Relaxed structures from a DFT study of SiH3(NMe2) adsorbed on bare AlN(10-10)

They can include metastable forms and reference structures, such as a clean host or a free molecule. Learned potentials proposed many of the starting structures, and made any amorphous part.

A slab (Al48C2H9N49Si), relaxed in r2SCAN+rVV10 with the first 48 atoms held:
109
Lattice="10.556 0 0 -4.6852 8.7729 0 0 0 30" pbc="T T F"
N 8.3 0.931 5.001
N 0.482 2.393 5
N 3.22 3.856 5
N 5.958 5.318 5
N -1.861 6.78 5
N 0.877 8.242 5
Al 1.306 0.851 5.201
Al 4.044 2.313 5.201
Al 6.782 3.775 5.202
Al -1.037 5.237 5.201
Al 1.701 6.699 5.201
Al 4.439 8.161 5.201
Al 6.656 0.716 5.763
N 3.024 0.928 5.84
Al -1.162 2.178 5.763
N 5.762 2.39 5.841
Al 1.576 3.64 5.763
N -2.057 3.853 5.841
Al 4.313 5.102 5.763
N 0.681 5.315 5.84
Al -3.505 6.564 5.763
N 3.419 6.777 5.84
Al -0.767 8.026 5.763
N -4.399 8.239 5.84
N 6.92 0.221 7.64
N -0.898 1.683 7.64
N 1.84 3.146 7.64
N 4.577 4.608 7.64
N -3.241 6.07 7.64
N -0.503 7.532 7.64
Al -0.009 0.019 7.68
Al 2.728 1.482 7.68
Al 5.466 2.944 7.681
Al -2.352 4.406 7.681
Al 0.386 5.868 7.68
Al 3.123 7.33 7.68
Al 5.277 0.003 8.512
N 1.644 0.218 8.535
Al 8.015 1.465 8.512
N 4.381 1.681 8.535
Al 0.197 2.927 8.512
N 7.119 3.143 8.536
Al 2.934 4.389 8.512
N -0.699 4.605 8.535
Al 5.673 5.851 8.512
N 2.038 6.067 8.535
Al -2.146 7.314 8.512
N 4.777 7.529 8.535
Al 1.367 0.736 10.347
N 8.28 0.945 10.325
Al 4.106 2.196 10.344
N 0.472 2.416 10.326
Al 6.843 3.66 10.348
N 3.211 3.872 10.314
Al -0.973 5.124 10.342
N 5.945 5.338 10.327
Al 1.758 6.592 10.331
N -1.861 6.804 10.325
Al 4.498 8.046 10.342
N 0.867 8.261 10.316
Al 6.616 0.75 11.199
N 3.006 0.959 11.215
Al 9.37 2.207 11.171
N 5.746 2.421 11.215
Al 1.576 3.667 11.189
N -2.064 3.879 11.221
Al 4.29 5.117 11.189
N 0.684 5.34 11.219
Al -3.516 6.6 11.171
N 3.396 6.788 11.218
Al -0.774 8.079 11.199
N 6.139 8.26 11.22
N 6.917 0.205 13.009
N 9.662 1.653 13.015
N 1.86 3.132 13.014
N 4.577 4.583 13.013
Al 0.349 5.848 13.025
N -3.218 6.049 13.015
Al 3.161 7.35 13.024
N -0.488 7.525 13.009
Al 2.769 1.441 13.092
Al 5.477 2.887 13.092
Al -2.33 4.372 13.099
Al 5.877 8.755 13.099
Al 7.936 1.58 13.645
Al 0.144 3.03 13.627
Al 5.616 5.953 13.626
Al -2.198 7.443 13.646
Al 2.944 4.371 13.842
Al 5.245 0.064 13.93
N 1.648 0.206 13.863
N 4.39 1.664 13.875
N 7.126 3.132 13.863
N -0.667 4.583 13.855
N 2.039 6.066 13.872
N 4.777 7.491 13.855
H 0.991 8.027 15.347
Si 1.963 6.211 15.6
N 2.875 4.505 15.79
H 1.05 3.473 16.072
H 4.747 5.453 16.068
H 2.516 2.459 16.234
H 4.779 3.67 16.228
H 0.711 5.897 16.316
H 2.92 7.077 16.315
C 2.081 3.441 16.439
C 4.203 4.576 16.436
H 2.035 3.602 17.521
H 4.098 4.702 17.517

A slab (Al48C2H9N49Si), relaxed in r2SCAN+rVV10 with the first 48 atoms held:
109
Lattice="10.556 0 0 -4.6852 8.7729 0 0 0 30" pbc="T T F"
N 8.3 0.931 5.001
N 0.482 2.393 5
N 3.22 3.856 5
N 5.958 5.318 5
N -1.861 6.78 5
N 0.877 8.242 5
Al 1.306 0.851 5.201
Al 4.044 2.313 5.201
Al 6.782 3.775 5.202
Al -1.037 5.237 5.201
Al 1.701 6.699 5.201
Al 4.439 8.161 5.201
Al 6.656 0.716 5.763
N 3.024 0.928 5.84
Al -1.162 2.178 5.763
N 5.762 2.39 5.841
Al 1.576 3.64 5.763
N -2.057 3.853 5.841
Al 4.313 5.102 5.763
N 0.681 5.315 5.84
Al -3.505 6.564 5.763
N 3.419 6.777 5.84
Al -0.767 8.026 5.763
N -4.399 8.239 5.84
N 6.92 0.221 7.64
N -0.898 1.683 7.64
N 1.84 3.146 7.64
N 4.577 4.608 7.64
N -3.241 6.07 7.64
N -0.503 7.532 7.64
Al -0.009 0.019 7.68
Al 2.728 1.482 7.68
Al 5.466 2.944 7.681
Al -2.352 4.406 7.681
Al 0.386 5.868 7.68
Al 3.123 7.33 7.68
Al 5.277 0.003 8.512
N 1.644 0.218 8.535
Al 8.015 1.465 8.512
N 4.381 1.681 8.535
Al 0.197 2.927 8.512
N 7.119 3.143 8.536
Al 2.934 4.389 8.512
N -0.699 4.605 8.535
Al 5.673 5.851 8.512
N 2.038 6.067 8.535
Al -2.146 7.314 8.512
N 4.777 7.529 8.535
Al 1.365 0.734 10.342
N 8.29 0.949 10.316
Al 4.103 2.2 10.346
N 0.466 2.409 10.326
Al 6.843 3.66 10.344
N 3.213 3.881 10.326
Al -0.976 5.125 10.346
N 5.949 5.333 10.313
Al 1.765 6.585 10.342
N -1.878 6.8 10.326
Al 4.497 8.052 10.329
N 0.873 8.264 10.327
Al 6.646 0.767 11.19
N 3.004 0.951 11.22
Al 9.357 2.215 11.19
N 5.742 2.419 11.212
Al 1.559 3.675 11.172
N -2.07 3.885 11.212
Al 4.321 5.13 11.2
N 0.673 5.343 11.22
Al 7.024 6.573 11.2
N 3.425 6.802 11.218
Al -0.787 8.059 11.172
N 6.133 8.248 11.218
Al 0.04 0.016 13.022
N 6.942 0.198 13.007
N 9.665 1.652 13.005
N 1.851 3.126 13.017
N 4.596 4.613 13.019
N 7.3 6.057 13.019
Al 3.098 7.287 13.022
N -0.493 7.511 13.017
Al 2.745 1.45 13.098
Al 5.494 2.923 13.088
Al 8.206 4.371 13.088
Al 0.402 5.837 13.097
Al 5.218 0.133 13.624
Al 0.122 3.049 13.623
Al 2.889 4.503 13.651
Al -2.215 7.415 13.651
Al 7.974 1.543 13.829
N 7.132 3.118 13.838
N 1.643 0.193 13.864
N 4.39 1.671 13.855
N -0.696 4.592 13.855
N 2.06 6.053 13.863
N 4.771 7.54 13.93
Al 5.697 5.804 13.963
H 5.802 5.601 15.557
Si 4.553 7.944 15.591
N 8.372 0.812 15.659
H -0.338 1.821 15.958
H 1.808 8.647 15.977
H 6.503 1.646 16.231
H 8.758 2.831 16.207
H 3.639 7.052 16.333
H 5.8 8.194 16.341
C 7.066 0.72 16.369
C 9.197 1.84 16.352
H 7.219 0.533 17.435
H 9.268 1.62 17.421
